Relaxed structures from a DFT study of the reaction O-AlCl2* + H2O → O-AlCl(OH)* + HCl (co-reactant's ligand exchange; following O-H* + AlCl3 → O-AlCl2* + HCl; the grafted Al is bonded to one O and one OH of the surface) on α-cristobalite SiO2(101) with 4.9 single silanols per nm²

They can include metastable forms and reference structures, such as a clean host or a free molecule. Learned potentials proposed many of the starting structures, and made any amorphous part.

A slab (AlClH16O65Si32), relaxed in r2SCAN+rVV10 with the first 40 atoms held:
115
Lattice="12.8567 0 0 -2.0524 12.6918 0 0 0 25" pbc="T T F"
H 7.08 2.814 6
H 3.353 5.987 6
H -0.375 9.16 6
H 8.755 12.333 6
H 1.73 0.184 6.474
H 10.859 3.357 6.474
H 7.132 6.53 6.474
H 3.405 9.703 6.474
O 5.86 1.102 7.332
O 2.133 4.275 7.332
O 11.262 7.448 7.332
O 7.535 10.621 7.332
Si 6.589 2.542 7.355
Si 2.862 5.715 7.355
Si -0.866 8.888 7.355
Si 8.264 12.061 7.355
Si 2.254 0.294 7.843
O 9.266 0.518 7.774
Si 11.383 3.467 7.843
O 5.539 3.691 7.774
Si 7.656 6.64 7.843
O 1.812 6.864 7.774
Si 3.929 9.813 7.843
O 10.942 10.037 7.774
O 0 2.816 7.898
O 9.129 5.989 7.898
O 5.402 9.162 7.898
O 1.675 12.335 7.898
Si 5.232 0.017 8.345
O 2.383 1.84 8.29
Si 1.505 3.19 8.345
O 11.512 5.013 8.29
Si 10.634 6.363 8.345
O 7.785 8.186 8.29
Si 6.907 9.536 8.345
O 4.058 11.358 8.29
O 7.806 2.577 8.414
O 4.078 5.75 8.414
O 0.351 8.923 8.414
O 9.48 12.096 8.414
Si 1.649 8.063 8.85
Si 9.106 1.719 8.855
O 10.407 2.675 8.866
Si 5.378 4.894 8.856
O 6.68 5.849 8.862
O 2.952 9.02 8.863
Si 10.782 11.236 8.856
O -0.777 12.197 8.862
O 5.22 0.672 9.821
O 1.515 3.835 9.821
O 10.645 7.005 9.824
O 6.938 10.19 9.819
O 1.451 7.458 10.332
O 8.923 1.144 10.361
O 5.198 4.346 10.365
O 10.613 10.65 10.351
O 5.459 8.523 11.202
Si 6.26 9.926 11.249
Si 4.517 0.464 11.257
O 0.039 2.204 11.256
Si 0.834 3.617 11.263
O 9.188 5.358 11.257
Si 9.972 6.777 11.267
O 1.678 11.746 11.252
O 3.554 1.698 11.62
O -0.18 4.836 11.576
O 8.955 7.989 11.592
O 5.226 11.133 11.58
Si 9.396 1.366 11.897
Si 5.651 4.568 11.907
Si 1.923 7.712 11.861
Si 11.077 10.879 11.891
O 3.396 7.102 12.115
O 10.86 0.768 12.182
O 7.119 3.954 12.171
O 2.054 9.285 12.163
O -0.319 10.273 12.188
O -1.676 12.454 12.224
O 9.476 2.927 12.275
O 5.78 6.136 12.288
O 5.723 0.463 12.356
Si 12.419 1.142 12.393
O 1.986 3.657 12.393
Si 8.669 4.322 12.399
O 11.129 6.81 12.396
Si 4.932 7.505 12.36
O 7.399 9.963 12.394
Si 1.238 10.664 12.399
Si 4.99 12.303 12.649
Si -0.399 5.95 12.736
Si 8.734 9.109 12.746
O 8.328 0.553 12.834
Si 3.309 2.81 12.791
O 4.589 3.805 12.85
O 0.871 6.946 12.824
O 9.995 10.115 12.826
O 5.14 8.266 13.792
O 1.621 11.266 13.822
O -0.178 1.791 13.86
O 8.92 4.992 13.861
O 4.555 11.517 14.088
H 0.736 1.757 14.182
O 2.951 2.138 14.206
H 9.831 4.953 14.186
O -0.75 5.226 14.152
H 5.998 8.14 14.216
O 8.389 8.395 14.165
H 4.949 10.639 14.242
H -0.285 4.413 14.373
H 8.8 7.546 14.356
H 3.624 1.587 14.687
Al 2.837 11.65 14.962
O 4.748 0.62 15.395
H 5.122 0.963 16.207
Cl 3.182 10.257 16.506

A slab (AlClH16O65Si32), relaxed in r2SCAN+rVV10 with the first 40 atoms held:
115
Lattice="12.8567 0 0 -2.0524 12.6918 0 0 0 25" pbc="T T F"
H 7.08 2.814 6
H 3.353 5.987 6
H -0.375 9.16 6
H 8.755 12.333 6
H 1.73 0.184 6.474
H 10.859 3.357 6.474
H 7.132 6.53 6.474
H 3.405 9.703 6.474
O 5.86 1.102 7.332
O 2.133 4.275 7.332
O 11.262 7.448 7.332
O 7.535 10.621 7.332
Si 6.589 2.542 7.355
Si 2.862 5.715 7.355
Si -0.866 8.888 7.355
Si 8.264 12.061 7.355
Si 2.254 0.294 7.843
O 9.266 0.518 7.774
Si 11.383 3.467 7.843
O 5.539 3.691 7.774
Si 7.656 6.64 7.843
O 1.812 6.864 7.774
Si 3.929 9.813 7.843
O 10.942 10.037 7.774
O 0 2.816 7.898
O 9.129 5.989 7.898
O 5.402 9.162 7.898
O 1.675 12.335 7.898
Si 5.232 0.017 8.345
O 2.383 1.84 8.29
Si 1.505 3.19 8.345
O 11.512 5.013 8.29
Si 10.634 6.363 8.345
O 7.785 8.186 8.29
Si 6.907 9.536 8.345
O 4.058 11.358 8.29
O 7.806 2.577 8.414
O 4.078 5.75 8.414
O 0.351 8.923 8.414
O 9.48 12.096 8.414
Si 1.645 8.061 8.845
Si 9.106 1.72 8.853
O 10.408 2.673 8.866
Si 5.377 4.896 8.861
O 6.683 5.845 8.862
O 2.951 9.015 8.866
Si 10.783 11.238 8.853
O -0.776 12.199 8.861
O 5.239 0.665 9.827
O 1.532 3.832 9.823
O 10.634 7.003 9.825
O 6.967 10.156 9.831
O 1.402 7.443 10.314
O 10.621 10.658 10.349
O 8.917 1.147 10.359
O 5.181 4.379 10.381
O 0.058 2.181 11.23
O 5.511 8.463 11.225
O 1.719 11.691 11.214
Si 4.551 0.411 11.262
Si 0.854 3.591 11.262
O 9.22 5.335 11.272
Si 9.986 6.764 11.281
Si 6.305 9.869 11.265
O -0.16 4.799 11.595
O 8.966 7.966 11.634
O 5.265 11.086 11.557
O 3.576 1.626 11.656
Si 1.91 7.66 11.831
Si 9.403 1.353 11.892
Si 5.646 4.572 11.925
Si -1.759 10.884 11.883
O 3.38 7.022 12.015
O 10.873 0.754 12.144
O 7.118 3.952 12.138
O 2.07 9.23 12.152
O -0.298 10.261 12.161
O -1.642 12.456 12.231
O 9.468 2.907 12.298
O 5.748 0.389 12.374
Si 12.427 1.131 12.372
O 2.006 3.598 12.395
Si 8.665 4.308 12.404
O 5.745 6.121 12.386
O 11.162 6.792 12.387
Si 4.882 7.49 12.371
O 7.424 9.91 12.427
Si 1.265 10.619 12.362
Si 5.034 12.245 12.636
Si -0.388 5.916 12.749
O 8.355 0.513 12.825
Si 3.333 2.764 12.793
O 0.89 6.907 12.833
Si 8.79 9.096 12.794
O 10.019 10.141 12.822
O 4.608 3.754 12.856
O -0.202 1.806 13.836
O 5.01 8.332 13.751
O 1.675 11.229 13.779
O 8.845 4.978 13.872
O 4.656 11.41 14.064
H 0.693 1.739 14.197
O 2.96 2.113 14.227
H 9.748 5.067 14.206
O -0.734 5.196 14.166
H 5.169 10.59 14.2
H -0.366 4.321 14.328
O 8.698 8.439 14.264
H 8.269 7.584 14.356
H 4.296 8.475 14.403
H 3.58 1.558 14.721
Al 2.959 11.182 14.912
O 3.371 9.62 15.518
Cl 4.847 0.167 16.206
H 3.037 9.263 16.34

A slab (AlClH16O65Si32), relaxed in r2SCAN+rVV10 with the first 40 atoms held:
115
Lattice="12.8567 0 0 -2.0524 12.6918 0 0 0 25" pbc="T T F"
H 7.08 2.814 6
H 3.353 5.987 6
H -0.375 9.16 6
H 8.755 12.333 6
H 1.73 0.184 6.474
H 10.859 3.357 6.474
H 7.132 6.53 6.474
H 3.405 9.703 6.474
O 5.86 1.102 7.332
O 2.133 4.275 7.332
O 11.262 7.448 7.332
O 7.535 10.621 7.332
Si 6.589 2.542 7.355
Si 2.862 5.715 7.355
Si -0.866 8.888 7.355
Si 8.264 12.061 7.355
Si 2.254 0.294 7.843
O 9.266 0.518 7.774
Si 11.383 3.467 7.843
O 5.539 3.691 7.774
Si 7.656 6.64 7.843
O 1.812 6.864 7.774
Si 3.929 9.813 7.843
O 10.942 10.037 7.774
O 0 2.816 7.898
O 9.129 5.989 7.898
O 5.402 9.162 7.898
O 1.675 12.335 7.898
Si 5.232 0.017 8.345
O 2.383 1.84 8.29
Si 1.505 3.19 8.345
O 11.512 5.013 8.29
Si 10.634 6.363 8.345
O 7.785 8.186 8.29
Si 6.907 9.536 8.345
O 4.058 11.358 8.29
O 7.806 2.577 8.414
O 4.078 5.75 8.414
O 0.351 8.923 8.414
O 9.48 12.096 8.414
Si 1.644 8.061 8.845
Si 9.107 1.72 8.855
O 10.408 2.675 8.866
Si 5.376 4.895 8.859
O 6.681 5.847 8.863
O 2.952 9.014 8.866
Si 10.784 11.237 8.853
O -0.776 12.198 8.861
O 5.235 0.672 9.821
O 1.533 3.833 9.822
O 10.644 7.006 9.823
O 6.95 10.156 9.835
O 1.398 7.447 10.315
O 10.622 10.653 10.348
O 8.927 1.152 10.364
O 5.184 4.366 10.375
O 0.066 2.18 11.233
O 1.742 11.686 11.225
Si 4.548 0.421 11.257
Si 0.861 3.591 11.264
O 9.213 5.341 11.255
Si 9.99 6.765 11.274
O 5.503 8.487 11.262
Si 6.312 9.887 11.285
O 3.562 1.628 11.644
O -0.159 4.798 11.591
O 8.972 7.968 11.623
O 5.277 11.099 11.605
Si 1.91 7.659 11.831
Si 9.417 1.366 11.896
Si 5.647 4.551 11.919
Si -1.748 10.878 11.881
O 3.379 7.006 11.999
O 7.125 3.946 12.136
O 10.883 0.763 12.16
O 2.078 9.224 12.163
O -0.285 10.258 12.151
O -1.636 12.451 12.224
O 9.486 2.924 12.294
O 5.755 0.426 12.356
Si 12.442 1.13 12.378
O 2.011 3.607 12.396
Si 8.67 4.316 12.393
O 5.745 6.106 12.372
O 11.16 6.784 12.388
Si 4.88 7.47 12.357
O 7.444 9.916 12.431
Si 1.276 10.617 12.372
Si -0.387 5.912 12.748
Si 5.033 12.284 12.654
O 8.36 0.546 12.837
Si 3.328 2.754 12.802
O 0.892 6.903 12.833
Si 8.804 9.088 12.792
O 10.034 10.132 12.824
O 4.611 3.742 12.854
O -0.167 1.795 13.842
O 4.972 8.311 13.755
O 1.66 11.224 13.793
O 8.857 5.001 13.857
O 4.612 11.515 14.107
H 0.739 1.742 14.182
O 2.972 2.096 14.226
H 9.761 5.049 14.196
O -0.738 5.191 14.163
O 8.69 8.407 14.249
H -0.336 4.335 14.346
H 8.424 7.484 14.299
H 5.055 10.665 14.28
H 4.495 8.012 14.535
H 3.621 1.525 14.707
Al 2.879 11.561 14.939
O 4.726 0.491 15.474
H 5.149 0.843 16.256
Cl 3.255 10.02 16.353

A slab (AlClH16O65Si32), relaxed in r2SCAN+rVV10 with the first 40 atoms held:
115
Lattice="12.8567 0 0 -2.0524 12.6918 0 0 0 25" pbc="T T F"
H 7.08 2.814 6
H 3.353 5.987 6
H -0.375 9.16 6
H 8.755 12.333 6
H 1.73 0.184 6.474
H 10.859 3.357 6.474
H 7.132 6.53 6.474
H 3.405 9.703 6.474
O 5.86 1.102 7.332
O 2.133 4.275 7.332
O 11.262 7.448 7.332
O 7.535 10.621 7.332
Si 6.589 2.542 7.355
Si 2.862 5.715 7.355
Si -0.866 8.888 7.355
Si 8.264 12.061 7.355
Si 2.254 0.294 7.843
O 9.266 0.518 7.774
Si 11.383 3.467 7.843
O 5.539 3.691 7.774
Si 7.656 6.64 7.843
O 1.812 6.864 7.774
Si 3.929 9.813 7.843
O 10.942 10.037 7.774
O 0 2.816 7.898
O 9.129 5.989 7.898
O 5.402 9.162 7.898
O 1.675 12.335 7.898
Si 5.232 0.017 8.345
O 2.383 1.84 8.29
Si 1.505 3.19 8.345
O 11.512 5.013 8.29
Si 10.634 6.363 8.345
O 7.785 8.186 8.29
Si 6.907 9.536 8.345
O 4.058 11.358 8.29
O 7.806 2.577 8.414
O 4.078 5.75 8.414
O 0.351 8.923 8.414
O 9.48 12.096 8.414
Si 1.645 8.061 8.846
Si 9.106 1.72 8.853
O 10.408 2.674 8.865
Si 5.377 4.896 8.86
O 6.683 5.845 8.862
O 2.951 9.016 8.866
Si 10.783 11.238 8.853
O -0.776 12.199 8.861
O 5.24 0.666 9.826
O 1.533 3.834 9.821
O 10.633 7.003 9.826
O 6.963 10.154 9.832
O 1.404 7.442 10.315
O 10.621 10.66 10.35
O 8.919 1.146 10.358
O 5.179 4.373 10.378
O 0.056 2.184 11.225
O 5.502 8.467 11.229
O 1.719 11.692 11.211
Si 4.55 0.412 11.261
Si 0.853 3.593 11.259
O 9.211 5.342 11.275
Si 9.984 6.768 11.282
Si 6.3 9.87 11.267
O -0.16 4.803 11.59
O 8.968 7.975 11.634
O 5.265 11.092 11.56
O 3.573 1.627 11.654
Si 1.91 7.661 11.833
Si 9.406 1.357 11.89
Si 5.646 4.568 11.921
Si -1.759 10.888 11.884
O 3.379 7.022 12.022
O 10.874 0.757 12.147
O 7.117 3.945 12.134
O 2.069 9.231 12.151
O -0.299 10.264 12.162
O -1.641 12.461 12.23
O 9.472 2.913 12.29
O 5.746 0.391 12.374
Si 12.428 1.136 12.37
O 2.004 3.6 12.393
Si 8.661 4.309 12.404
O 5.748 6.119 12.374
O 11.16 6.791 12.389
Si 4.883 7.487 12.375
O 7.42 9.911 12.429
Si 1.264 10.621 12.359
Si 5.034 12.254 12.636
Si -0.389 5.916 12.749
O 8.355 0.521 12.824
Si 3.331 2.765 12.791
O 0.886 6.911 12.834
Si 8.79 9.102 12.794
O 10.016 10.149 12.823
O 4.606 3.754 12.855
O -0.197 1.816 13.831
O 5.025 8.305 13.765
O 1.676 11.234 13.775
O 8.835 4.971 13.875
O 4.661 11.427 14.07
H 0.7 1.753 14.19
O 2.955 2.114 14.224
H 9.735 5.075 14.208
O -0.728 5.189 14.163
H 5.196 10.627 14.228
H -0.38 4.302 14.307
O 8.703 8.45 14.266
H 8.218 7.627 14.374
H 4.303 8.495 14.398
H 3.572 1.557 14.719
Al 2.96 11.181 14.906
O 3.382 9.612 15.492
Cl 4.836 0.147 16.22
H 2.993 9.216 16.27
